Relaxed point defects in Nb2O5BeLi2 (R3m)

Each is one defect in a periodic cell, named by the atoms that it adds and removes. Nearby atoms may have rearranged, and its site needn't be the most stable one. Unless it was free, the lattice is the bulk crystal's, which may come from another functional.

Nb in place of one O atom (Be12Li24Nb25O59, charge +4, atomic moments summing to 0.9 μB), loosely relaxed in r2SCAN:
120
Lattice="8.6152 4.974 0 0 9.9479 0 0 3.316 12.6947" pbc="T T T"
O 2.878 4.985 1.285
O 5.724 4.967 1.277
O 0.099 5.266 1.35
O 1.443 7.503 1.26
O 4.287 7.46 1.276
O 0.001 9.944 1.289
O 2.884 9.954 1.284
O 5.745 9.954 1.29
O 4.319 12.433 1.282
O 7.178 12.462 1.263
O 1.45 2.457 1.423
O 7.087 7.296 1.417
Nb 8.506 8.468 2.261
Be 0.063 5.927 2.814
Be 5.671 4.859 2.912
Be 2.938 4.983 2.904
Be 6.581 7.048 2.937
Be 4.208 7.434 2.907
Be 1.537 7.602 2.888
Be 0.008 9.883 2.902
Be 2.941 9.89 2.917
Be 5.689 9.938 2.902
Be 4.388 12.394 2.914
Be 7.119 12.572 2.874
Be 1.886 2.216 3.016
O 4.309 5.78 3.422
O 1.483 5.869 3.445
O 0.007 8.227 3.389
O 5.653 8.224 3.445
O 2.887 8.293 3.432
O 4.343 10.749 3.434
O 7.235 10.726 3.411
O 5.751 13.227 3.43
O 2.988 3.271 3.465
O 7.114 5.679 3.476
O 1.506 10.685 3.471
Li 0.013 1.573 4.934
Li 4.299 4.098 4.909
Li 1.525 4.151 4.946
Li 2.851 6.624 4.91
Li 1.475 9.135 4.921
Li 4.302 9.078 4.904
Li 5.748 11.605 4.91
Li 7.149 14.102 4.921
Li 5.649 6.564 5.009
Li 0.012 6.678 5.016
Li 7.095 9.14 4.978
Li 2.975 11.538 4.994
O 1.445 2.473 6.064
O 0.004 4.959 6.06
O 2.881 4.966 6.084
O 5.734 4.954 6.093
O 4.296 7.446 6.093
O 7.178 7.45 6.059
O 1.441 7.459 6.09
O 0.003 9.929 6.079
O 2.884 9.929 6.094
O 5.736 9.942 6.082
O 4.321 12.42 6.095
O 7.178 12.429 6.084
Nb 0.004 3.306 7.43
Nb 1.436 5.791 7.445
Nb 5.744 8.278 7.445
Nb 1.44 10.768 7.444
Nb 7.184 10.766 7.445
Nb 2.874 13.252 7.447
Nb 7.181 15.742 7.442
Nb 4.305 5.789 7.457
Nb 0.002 8.282 7.451
Nb 2.874 8.279 7.456
Nb 4.312 10.763 7.458
Nb 5.746 13.253 7.455
O 0.001 4.963 8.789
O 2.866 4.963 8.798
O 1.434 7.45 8.799
O 4.309 7.45 8.799
O 7.184 7.456 8.783
O 0.001 9.944 8.792
O 2.872 9.939 8.798
O 5.752 9.937 8.797
O 1.434 12.43 8.786
O 4.309 12.425 8.8
O 7.183 12.425 8.799
O 5.746 14.915 8.797
Li 1.435 4.145 10.005
Li 0 6.63 10.014
Li 2.871 6.627 10.013
Li 5.745 6.635 10.007
Li 1.442 9.122 9.998
Li 4.313 9.116 10.006
Li 7.182 9.115 10.001
Li 0 11.621 9.985
Li 2.87 11.609 10.008
Li 5.744 11.61 10.015
Li 4.301 14.092 10.016
Li 7.168 14.094 10.002
O 4.29 5.806 11.326
O 0.001 8.294 11.336
O 2.871 8.3 11.317
O 5.734 8.306 11.314
O 8.612 8.313 11.316
O 1.445 10.809 11.293
O 4.309 10.787 11.314
O 2.875 13.294 11.325
O 5.735 13.276 11.32
O 7.163 15.781 11.293
O 1.414 5.827 11.358
O 7.192 10.797 11.357
Nb 4.305 7.464 12.65
Nb 7.17 7.48 12.641
Nb 5.705 9.948 12.642
Nb 2.873 9.966 12.639
Nb 1.443 12.46 12.643
Nb 5.738 14.936 12.645
Nb 8.608 15.006 12.587
Nb 2.886 4.98 12.668
Nb 1.462 7.507 12.657
Nb 8.606 9.923 12.666
Nb 4.305 12.445 12.653
Nb 7.161 12.47 12.674

O in place of one Li atom (Be12Li23Nb24O61, charge -1), loosely relaxed in r2SCAN:
120
Lattice="8.6152 4.974 0 0 9.9479 0 0 3.316 12.6947" pbc="T T T"
O 1.429 2.493 1.3
O 2.88 4.976 1.29
O 5.74 4.982 1.302
O 1.425 7.469 1.307
O 4.295 7.469 1.306
O 7.17 7.469 1.299
O 5.708 9.945 1.273
O 2.86 9.953 1.304
O 8.608 9.958 1.303
O 4.305 12.442 1.304
O 7.171 12.46 1.288
O 8.606 14.944 1.293
Be 1.412 2.474 2.911
Be 2.882 5.01 2.895
Be 5.746 4.977 2.927
Be 4.29 7.467 2.934
Be 7.179 7.458 2.915
Be 2.845 9.948 2.93
Be 5.71 9.984 2.883
Be 4.297 12.443 2.931
Be 7.198 12.418 2.928
Be 8.604 14.918 2.915
Be 1.378 7.435 2.953
Be 8.581 10.02 2.962
O 7.075 10.792 3.304
O 2.874 3.315 3.445
O 1.476 5.787 3.399
O 4.31 5.809 3.449
O 7.168 5.814 3.45
O 5.72 8.293 3.449
O 8.6 8.285 3.446
O 1.421 10.789 3.448
O 4.272 10.783 3.449
O 8.601 13.31 3.411
O 2.854 8.296 3.471
O 5.729 13.28 3.465
Li 1.582 4.117 4.641
Li 7.053 9.07 4.727
Li 0.01 1.666 4.843
Li 2.761 6.625 4.846
Li 5.729 6.624 4.842
Li 1.367 9.025 4.842
Li 4.269 9.129 4.843
Li 5.84 11.613 4.819
Li 7.23 14.025 4.831
Li 4.353 4.156 4.857
Li 2.883 11.579 4.853
O 8.027 10.429 5.548
O 0.539 4.689 6
O 2.963 4.999 6.134
O 5.748 5.002 6.124
O 1.49 7.488 6.148
O 4.322 7.48 6.111
O 7.198 7.475 6.092
O 0.009 9.954 6.098
O 2.874 9.956 6.125
O 5.647 9.981 6.108
O 1.475 12.373 6.129
O 4.304 12.457 6.127
O 7.083 12.557 6.154
Nb 0.001 8.296 7.446
Nb 5.758 8.316 7.447
Nb 7.147 10.833 7.395
Nb 0.034 3.291 7.464
Nb 1.491 5.82 7.467
Nb 4.333 5.828 7.478
Nb 2.889 8.302 7.478
Nb 1.445 10.77 7.476
Nb 4.302 10.789 7.483
Nb 2.888 13.268 7.478
Nb 5.736 13.298 7.5
Nb 7.191 15.766 7.462
O 2.888 4.986 8.836
O 1.443 7.478 8.815
O 4.332 7.486 8.826
O 7.19 7.479 8.81
O 0.003 9.951 8.819
O 2.877 9.955 8.836
O 5.756 9.958 8.811
O 8.611 9.973 8.762
O 1.449 12.44 8.837
O 4.308 12.448 8.845
O 7.194 12.458 8.817
O 5.759 14.956 8.837
Li 7.181 9.144 10.046
Li 8.61 11.617 10.048
Li 1.435 4.158 10.07
Li 2.872 6.648 10.08
Li 5.754 6.653 10.069
Li 1.432 9.121 10.072
Li 4.316 9.129 10.071
Li 0 11.613 10.077
Li 2.87 11.616 10.081
Li 5.754 11.614 10.071
Li 4.306 14.107 10.085
Li 7.19 14.104 10.07
O 1.432 5.814 11.321
O 4.302 5.811 11.323
O 2.866 8.297 11.325
O 5.739 8.302 11.321
O 8.612 8.304 11.318
O 1.428 10.783 11.328
O 4.299 10.78 11.323
O 7.174 10.789 11.32
O 2.862 13.272 11.325
O 5.736 13.273 11.322
O 8.61 13.275 11.328
O 7.176 15.761 11.323
Nb 2.865 4.983 12.678
Nb 1.428 7.469 12.68
Nb 4.306 7.467 12.673
Nb 7.174 7.475 12.671
Nb 2.862 9.957 12.679
Nb 5.736 9.96 12.676
Nb 8.608 9.962 12.67
Nb 1.427 12.443 12.679
Nb 4.292 12.438 12.67
Nb 7.17 12.444 12.677
Nb 5.737 14.934 12.674
Nb 8.607 14.932 12.682

O in place of one Li atom (Be12Li23Nb24O61, charge -3), loosely relaxed in r2SCAN:
120
Lattice="8.6152 4.974 0 0 9.9479 0 0 3.316 12.6947" pbc="T T T"
O 5.703 9.92 1.241
O 1.445 2.491 1.301
O 0.045 4.955 1.254
O 2.89 4.966 1.291
O 5.756 4.979 1.3
O 1.437 7.458 1.306
O 4.309 7.46 1.302
O 7.189 7.469 1.297
O 2.877 9.943 1.303
O 0.006 9.968 1.289
O 4.321 12.435 1.302
O 7.189 12.484 1.256
Be 1.433 2.497 2.933
Be 2.874 4.986 2.915
Be 5.753 4.966 2.933
Be 4.315 7.457 2.936
Be 7.187 7.464 2.93
Be 0.014 9.943 2.915
Be 2.872 9.953 2.937
Be 5.777 9.965 2.866
Be 8.596 10.018 2.909
Be 4.314 12.438 2.932
Be 7.233 12.381 2.911
Be 1.395 7.435 2.964
O 7.158 10.763 3.041
O 0.002 3.311 3.445
O 2.875 3.32 3.445
O 1.481 5.787 3.396
O 4.323 5.801 3.441
O 7.186 5.804 3.445
O 0.01 8.337 3.396
O 5.749 8.281 3.432
O 1.442 10.79 3.441
O 4.303 10.785 3.434
O 5.74 13.268 3.448
O 2.877 8.292 3.463
Li 1.458 4.21 4.813
Li 5.719 11.675 4.849
Li 7.246 14.084 4.819
Li 0.03 1.663 4.9
Li 4.326 4.166 4.9
Li 2.772 6.626 4.9
Li 5.736 6.635 4.901
Li 1.378 9.029 4.9
Li 4.258 9.087 4.855
Li 7.226 9.069 4.853
Li 2.874 11.595 4.9
O 7.275 10.841 5.322
O 2.927 4.976 6.121
O 5.72 5.032 6.131
O 4.289 7.429 6.122
O 7.193 7.449 6.102
O 5.448 9.77 6.134
O 2.84 9.947 6.125
O 0.032 9.993 6.12
O 1.479 12.382 6.13
O 4.306 12.452 6.103
O 0.336 4.738 6.187
O 1.485 7.489 6.153
O 7.147 12.849 6.195
Nb 7.222 10.802 7.136
Nb 0.043 3.284 7.504
Nb 1.471 5.794 7.478
Nb 4.315 5.816 7.506
Nb 0.014 8.326 7.48
Nb 2.879 8.293 7.501
Nb 5.737 8.282 7.483
Nb 1.453 10.774 7.506
Nb 4.305 10.771 7.482
Nb 2.89 13.258 7.496
Nb 5.738 13.312 7.507
Nb 7.187 15.768 7.496
O 0.003 4.986 8.788
O 1.445 7.463 8.845
O 5.77 9.961 8.796
O 7.192 12.43 8.789
O 2.888 4.975 8.873
O 4.312 7.465 8.878
O 7.186 7.464 8.858
O 2.883 9.949 8.875
O 0.012 9.959 8.875
O 1.464 12.422 8.887
O 4.313 12.436 8.86
O 5.745 14.947 8.885
Li 1.443 4.153 10.044
Li 4.335 9.133 10.04
Li 7.19 9.186 9.967
Li 5.806 11.579 9.966
Li 8.583 11.584 9.967
Li 7.192 14.091 10.041
Li 2.875 6.636 10.052
Li 5.759 6.648 10.053
Li 1.445 9.11 10.053
Li 0.007 11.611 10.058
Li 2.892 11.606 10.052
Li 4.316 14.089 10.056
O 0.014 3.329 11.323
O 1.449 5.798 11.322
O 4.315 5.804 11.331
O 0.009 8.292 11.319
O 2.886 8.29 11.326
O 5.749 8.302 11.324
O 1.443 10.778 11.333
O 4.309 10.767 11.324
O 7.187 10.781 11.318
O 2.871 13.266 11.329
O 5.749 13.265 11.319
O 7.188 15.76 11.325
Nb 0.008 4.986 12.668
Nb 2.881 4.976 12.679
Nb 1.452 7.456 12.659
Nb 4.32 7.46 12.673
Nb 7.188 7.478 12.659
Nb 2.874 9.948 12.679
Nb 0.009 9.954 12.669
Nb 5.751 9.956 12.672
Nb 1.439 12.435 12.679
Nb 4.301 12.426 12.656
Nb 7.186 12.434 12.66
Nb 5.749 14.928 12.667

O in place of one Li atom (Be12Li23Nb24O61, charge -2, atomic moments summing to 0.8 μB), loosely relaxed in r2SCAN:
120
Lattice="8.6152 4.974 0 0 9.9479 0 0 3.316 12.6947" pbc="T T T"
O 5.707 9.922 1.244
O 1.446 2.493 1.303
O 0.045 4.956 1.254
O 2.891 4.966 1.294
O 5.757 4.98 1.302
O 1.438 7.459 1.306
O 4.311 7.462 1.306
O 7.19 7.469 1.297
O 2.878 9.944 1.306
O 0.007 9.969 1.291
O 4.322 12.435 1.303
O 7.19 12.483 1.256
Be 1.434 2.499 2.932
Be 2.875 4.986 2.916
Be 5.754 4.966 2.932
Be 4.314 7.457 2.936
Be 7.188 7.461 2.924
Be 0.014 9.943 2.915
Be 2.873 9.952 2.937
Be 5.777 9.965 2.863
Be 8.603 10.02 2.9
Be 4.312 12.441 2.927
Be 7.238 12.388 2.902
Be 1.394 7.435 2.958
O 7.162 10.767 3.052
O 1.481 5.787 3.402
O 0.01 8.337 3.402
O 5.752 8.283 3.443
O 4.306 10.786 3.444
O 0.002 3.313 3.454
O 2.877 3.32 3.455
O 4.324 5.802 3.453
O 7.187 5.806 3.453
O 2.877 8.292 3.473
O 1.443 10.79 3.453
O 5.743 13.268 3.455
Li 1.444 4.218 4.803
Li 7.221 9.045 4.804
Li 4.269 9.096 4.841
Li 5.702 11.677 4.805
Li 7.247 14.062 4.807
Li 0.025 1.657 4.88
Li 4.32 4.166 4.879
Li 2.768 6.629 4.879
Li 5.739 6.629 4.881
Li 1.38 9.028 4.879
Li 2.867 11.601 4.88
O 7.249 10.815 5.302
O 2.92 4.978 6.131
O 5.724 5.025 6.142
O 4.295 7.434 6.138
O 7.193 7.459 6.115
O 0.03 9.987 6.133
O 2.843 9.95 6.139
O 1.473 12.392 6.14
O 4.315 12.447 6.116
O 0.319 4.753 6.213
O 1.482 7.487 6.161
O 5.45 9.778 6.17
O 7.149 12.817 6.214
Nb 7.225 10.803 7.118
Nb 0.052 3.28 7.509
Nb 1.481 5.794 7.483
Nb 4.313 5.816 7.504
Nb 0.015 8.33 7.484
Nb 2.878 8.291 7.503
Nb 5.728 8.278 7.488
Nb 1.452 10.777 7.505
Nb 4.292 10.767 7.489
Nb 2.895 13.256 7.494
Nb 5.742 13.323 7.51
Nb 7.187 15.773 7.494
O 0.004 4.982 8.761
O 1.439 7.462 8.84
O 7.187 7.474 8.847
O 5.773 9.964 8.759
O 4.323 12.433 8.849
O 7.188 12.433 8.764
O 2.888 4.975 8.865
O 4.316 7.465 8.867
O 0.012 9.96 8.862
O 2.881 9.951 8.868
O 1.463 12.424 8.876
O 5.747 14.949 8.873
Li 7.19 9.174 9.997
Li 5.796 11.587 9.996
Li 8.589 11.59 9.994
Li 1.452 4.149 10.067
Li 2.876 6.634 10.071
Li 5.759 6.646 10.07
Li 1.444 9.114 10.071
Li 4.322 9.127 10.067
Li 0.008 11.612 10.074
Li 2.889 11.606 10.071
Li 4.316 14.092 10.075
Li 7.192 14.099 10.062
O 0.015 3.329 11.315
O 1.45 5.798 11.314
O 4.316 5.804 11.325
O 0.01 8.291 11.311
O 2.887 8.291 11.319
O 5.75 8.304 11.315
O 1.445 10.778 11.327
O 4.312 10.768 11.316
O 7.188 10.781 11.308
O 2.873 13.265 11.323
O 5.75 13.265 11.311
O 7.189 15.759 11.316
Nb 0.011 4.985 12.667
Nb 2.881 4.976 12.679
Nb 1.454 7.456 12.658
Nb 4.321 7.462 12.673
Nb 7.19 7.477 12.657
Nb 2.878 9.948 12.679
Nb 0.009 9.954 12.666
Nb 5.75 9.956 12.672
Nb 1.44 12.436 12.678
Nb 4.304 12.426 12.656
Nb 7.187 12.435 12.658
Nb 5.752 14.927 12.665

O in place of one Be atom (Be11Li24Nb24O61, charge -2), loosely relaxed in r2SCAN:
120
Lattice="8.6152 4.974 0 0 9.9479 0 0 3.316 12.6947" pbc="T T T"
O 8.609 14.923 1.237
O 1.443 2.498 1.289
O 5.694 4.95 1.254
O 0.001 4.975 1.294
O 2.869 4.967 1.289
O 1.445 7.449 1.31
O 4.329 7.447 1.293
O 7.175 7.516 1.253
O 2.884 9.945 1.309
O 5.748 9.953 1.288
O 4.307 12.432 1.295
O 7.173 12.421 1.291
Be 1.553 2.474 2.915
Be 0.006 4.941 2.931
Be 5.59 4.944 2.867
Be 2.86 4.971 2.935
Be 4.286 7.473 2.925
Be 7.127 7.609 2.866
Be 5.739 9.959 2.934
Be 7.248 12.338 2.916
Be 4.339 12.444 2.931
Be 1.416 7.427 2.979
Be 2.888 9.98 2.978
Li 0.247 9.801 3.088
O 6.779 6.034 3.151
O 2.922 3.365 3.444
O 4.228 5.785 3.436
O 2.917 8.263 3.428
O 8.597 8.294 3.439
O 5.717 8.366 3.436
O 7.161 10.706 3.444
O 5.73 13.276 3.44
O 1.452 5.724 3.467
O 4.383 10.801 3.467
O 1.72 10.953 3.493
O 8.604 12.926 3.494
O 7.579 5.571 4.275
Li 0.379 1.565 4.821
Li 1.473 4.14 4.827
Li 4.336 4.144 4.841
Li 0.108 6.596 4.844
Li 2.886 6.689 4.833
Li 4.261 9.076 4.832
Li 7.192 9.093 4.842
Li 2.953 11.529 4.843
Li 5.763 11.573 4.827
Li 7.447 13.81 4.822
Li 5.937 6.518 4.883
O 1.481 2.478 6.124
O 0.027 4.946 6.113
O 2.898 4.954 6.116
O 4.334 7.444 6.11
O 5.772 9.934 6.117
O 4.343 12.424 6.112
O 7.209 12.402 6.125
O 5.735 4.957 6.155
O 1.467 7.397 6.156
O 7.19 7.476 6.154
O 0.054 9.917 6.222
O 2.94 9.951 6.155
Nb 0.027 3.293 7.475
Nb 1.464 5.774 7.48
Nb 4.329 5.789 7.479
Nb 0.043 8.265 7.48
Nb 2.897 8.275 7.459
Nb 5.766 8.277 7.478
Nb 1.478 10.754 7.479
Nb 4.345 10.768 7.479
Nb 7.211 10.755 7.473
Nb 2.906 13.247 7.473
Nb 5.774 13.252 7.474
Nb 7.209 15.734 7.476
O 0.024 4.95 8.831
O 2.897 4.954 8.834
O 1.468 7.44 8.828
O 7.202 7.447 8.831
O 4.324 7.451 8.826
O 0.031 9.932 8.833
O 2.906 9.933 8.828
O 5.773 9.937 8.832
O 1.469 12.42 8.827
O 4.339 12.427 8.831
O 7.209 12.418 8.826
O 5.768 14.911 8.83
Li 1.451 4.129 10.078
Li 0.016 6.621 10.072
Li 2.881 6.62 10.07
Li 5.759 6.623 10.07
Li 1.453 9.113 10.076
Li 4.317 9.109 10.068
Li 7.194 9.108 10.071
Li 0.018 11.598 10.076
Li 2.887 11.599 10.081
Li 5.759 11.6 10.07
Li 4.32 14.083 10.075
Li 7.198 14.093 10.069
O 0.005 3.311 11.315
O 1.438 5.796 11.316
O 4.302 5.789 11.308
O 0.008 8.3 11.308
O 2.867 8.29 11.305
O 5.744 8.283 11.306
O 1.444 10.778 11.323
O 4.309 10.775 11.312
O 7.186 10.779 11.305
O 2.873 13.256 11.325
O 5.741 13.267 11.304
O 7.186 15.752 11.315
Nb 4.293 7.45 12.65
Nb 7.181 12.451 12.65
Nb 0.002 4.973 12.67
Nb 1.436 7.461 12.667
Nb 7.18 7.458 12.671
Nb 2.875 9.949 12.678
Nb 0.006 9.954 12.677
Nb 5.743 9.95 12.656
Nb 1.434 12.433 12.686
Nb 4.31 12.432 12.678
Nb 2.871 14.916 12.678
Nb 5.742 14.923 12.667

O in place of one Nb atom (Be12Li24Nb23O61, charge +1), loosely relaxed in r2SCAN:
120
Lattice="8.6152 4.974 0 0 9.9479 0 0 3.316 12.6947" pbc="T T T"
Nb 5.737 11.6 -0.001
O 1.43 2.485 1.317
O 2.864 4.974 1.315
O 5.736 4.968 1.313
O 1.434 7.466 1.309
O 4.3 7.458 1.312
O 7.181 7.459 1.322
O 2.868 9.943 1.31
O 5.738 9.943 1.317
O 8.614 9.946 1.322
O 4.301 12.427 1.314
O 7.176 12.436 1.317
O 8.613 14.919 1.306
Be 1.451 2.497 2.928
Be 0.016 4.985 2.931
Be 2.856 4.968 2.927
Be 5.746 4.955 2.912
Be 1.436 7.465 2.914
Be 4.291 7.474 2.911
Be 7.171 7.456 2.941
Be 2.872 9.948 2.918
Be 5.743 9.942 2.923
Be 4.308 12.434 2.918
Be 7.179 12.437 2.923
Be 8.611 14.926 2.916
O 0.003 3.319 3.501
O 2.884 3.314 3.461
O 1.438 5.82 3.461
O 4.293 5.797 3.478
O 7.166 5.79 3.462
O -0.001 8.3 3.476
O 2.868 8.293 3.471
O 5.724 8.285 3.465
O 1.439 10.773 3.467
O 4.313 10.774 3.477
O 7.176 10.784 3.472
O 5.741 13.263 3.474
Li 5.607 6.557 4.717
Li 0.119 1.688 4.83
Li 4.269 4.115 4.798
Li 2.824 6.616 4.799
Li 0.018 6.687 4.797
Li 1.459 9.146 4.796
Li 4.347 9.102 4.81
Li 7.263 9.209 4.831
Li 2.926 11.591 4.797
Li 5.777 11.613 4.8
Li 7.185 14.141 4.808
Li 1.363 4.104 4.931
O 6.955 7.336 5.912
O 0.044 5.213 6.049
O 1.669 12.356 6.049
O 2.805 4.937 6.125
O 5.726 4.983 6.141
O 4.301 7.447 6.142
O 1.443 7.534 6.123
O 2.932 9.939 6.12
O 5.862 9.89 6.142
O 0.01 10.083 6.141
O 4.377 12.405 6.124
O 7.2 12.493 6.127
O 7.917 7.878 6.853
Nb 1.375 5.863 7.437
Nb 1.517 10.842 7.439
Nb 7.274 10.814 7.441
Nb 2.896 13.179 7.438
Nb 4.245 5.769 7.46
Nb 5.771 8.199 7.499
Nb 2.882 8.307 7.452
Nb 0.011 8.387 7.452
Nb 4.392 10.739 7.453
Nb 5.757 13.27 7.453
Nb 7.11 15.82 7.497
O 2.787 4.927 8.753
O 0.025 5.111 8.773
O 4.262 7.45 8.779
O 1.433 7.513 8.766
O 5.859 9.918 8.778
O 2.917 9.957 8.773
O 0.032 10.068 8.777
O 1.566 12.394 8.77
O 4.352 12.407 8.766
O 7.205 12.472 8.767
O 5.708 14.894 8.78
O 6.912 7.309 8.978
Li 1.363 4.106 9.991
Li 7.223 9.045 10.024
Li 8.572 16.658 10.022
Li 2.836 6.621 10.117
Li 4.326 9.109 10.128
Li 1.432 9.156 10.118
Li 2.86 11.608 10.103
Li 5.775 11.584 10.118
Li 8.612 11.595 10.106
Li 4.282 14.07 10.118
Li 7.179 14.116 10.13
Li 5.685 6.6 10.174
O 1.431 5.806 11.33
O 4.293 5.794 11.33
O 2.866 8.287 11.328
O 8.608 8.289 11.319
O 1.433 10.773 11.331
O 4.311 10.772 11.325
O 7.176 10.778 11.336
O 2.872 13.261 11.327
O 5.743 13.261 11.33
O 8.611 13.268 11.328
O 7.172 15.736 11.35
O 5.727 8.292 11.351
Nb 2.862 4.97 12.684
Nb 1.429 7.461 12.689
Nb 4.295 7.459 12.693
Nb 7.174 7.458 12.684
Nb 2.868 9.947 12.685
Nb 5.741 9.947 12.692
Nb 8.61 9.948 12.683
Nb 1.431 12.434 12.676
Nb 4.304 12.432 12.684
Nb 7.178 12.433 12.693
Nb 8.611 14.922 12.691

O in place of one Nb atom (Be12Li24Nb23O61, charge -1), loosely relaxed in r2SCAN:
120
Lattice="8.6152 4.974 0 0 9.9479 0 0 3.316 12.6947" pbc="T T T"
O 1.431 2.491 1.317
O 0.002 4.982 1.32
O 2.872 4.984 1.312
O 5.744 4.975 1.304
O 1.437 7.473 1.306
O 4.308 7.463 1.308
O 7.189 7.466 1.318
O 2.875 9.949 1.304
O 0.002 9.953 1.297
O 5.748 9.957 1.311
O 4.312 12.437 1.309
O 7.183 12.446 1.305
Be 0.002 4.981 2.947
Be 2.865 4.97 2.931
Be 5.752 4.973 2.917
Be 1.431 7.476 2.923
Be 4.303 7.474 2.918
Be 2.866 9.947 2.917
Be 5.753 9.944 2.931
Be 0.002 9.985 2.931
Be 4.315 12.447 2.919
Be 7.188 12.45 2.923
Be 1.44 2.477 2.954
Be 7.179 7.452 2.955
O 2.897 3.326 3.436
O 7.162 5.797 3.437
O 5.719 8.3 3.436
O 1.456 10.77 3.436
O 0.001 3.321 3.5
O 1.436 5.821 3.459
O 4.3 5.807 3.464
O 0.001 8.302 3.456
O 2.869 8.296 3.457
O 4.317 10.781 3.463
O 7.181 10.795 3.459
O 5.748 13.27 3.458
Li 4.289 4.126 4.832
Li 0.003 6.64 4.833
Li 2.82 6.627 4.829
Li 5.65 6.592 4.798
Li 4.327 9.101 4.832
Li 1.409 9.196 4.834
Li 2.96 11.564 4.796
Li 5.795 11.6 4.83
Li 7.207 14.173 4.834
Li 1.394 4.098 4.95
Li 7.223 9.074 4.948
Li 8.609 6.855 5.176
O 6.806 7.441 5.975
O 0 9.96 6.049
O 1.809 12.418 5.975
O 2.79 4.959 6.118
O 5.696 4.97 6.099
O 0 5.096 6.092
O 4.202 7.443 6.112
O 1.416 7.486 6.108
O 2.916 9.945 6.097
O 5.826 9.931 6.116
O 4.415 12.412 6.112
O 7.199 12.46 6.111
Nb 1.361 5.836 7.446
Nb 4.235 5.773 7.444
O 8.614 7.126 7.418
Nb 5.692 8.203 7.443
Nb 2.839 8.317 7.443
Nb 0.001 8.374 7.441
Nb 4.379 10.742 7.444
Nb 7.254 10.81 7.446
Nb 1.481 10.88 7.44
Nb 2.924 13.175 7.443
Nb 5.777 13.289 7.443
Nb 7.132 15.85 7.438
O 2.79 4.958 8.765
O 0 5.096 8.793
O 4.206 7.444 8.769
O 1.416 7.488 8.773
O 2.915 9.946 8.783
O 5.826 9.93 8.768
O 4.412 12.413 8.768
O 7.199 12.462 8.77
O 5.698 14.92 8.782
O 8.614 14.942 8.822
O 6.821 7.441 8.897
O 1.794 12.419 8.896
Li 8.608 16.781 9.763
Li 1.403 4.098 9.967
Li 7.215 9.074 9.968
Li 0.003 6.631 10.074
Li 2.827 6.631 10.074
Li 5.678 6.6 10.103
Li 4.323 9.104 10.07
Li 1.405 9.192 10.063
Li 2.935 11.572 10.103
Li 5.787 11.6 10.072
Li 4.296 14.077 10.069
Li 7.21 14.167 10.064
O 0.002 3.324 11.304
O 1.439 5.816 11.331
O 4.297 5.805 11.322
O 0.002 8.296 11.329
O 2.871 8.296 11.328
O 5.726 8.302 11.344
O 1.45 10.775 11.335
O 4.322 10.779 11.323
O 7.182 10.79 11.329
O 2.892 13.277 11.343
O 5.749 13.27 11.327
O 7.17 15.749 11.337
Nb 0 4.981 12.675
Nb 2.871 4.983 12.685
Nb 1.436 7.467 12.688
Nb 4.305 7.463 12.684
Nb 7.181 7.465 12.667
Nb 0.003 9.96 12.677
Nb 2.872 9.956 12.682
Nb 5.751 9.957 12.685
Nb 1.438 12.438 12.666
Nb 4.314 12.439 12.684
Nb 7.183 12.439 12.688
Nb 5.744 14.93 12.682
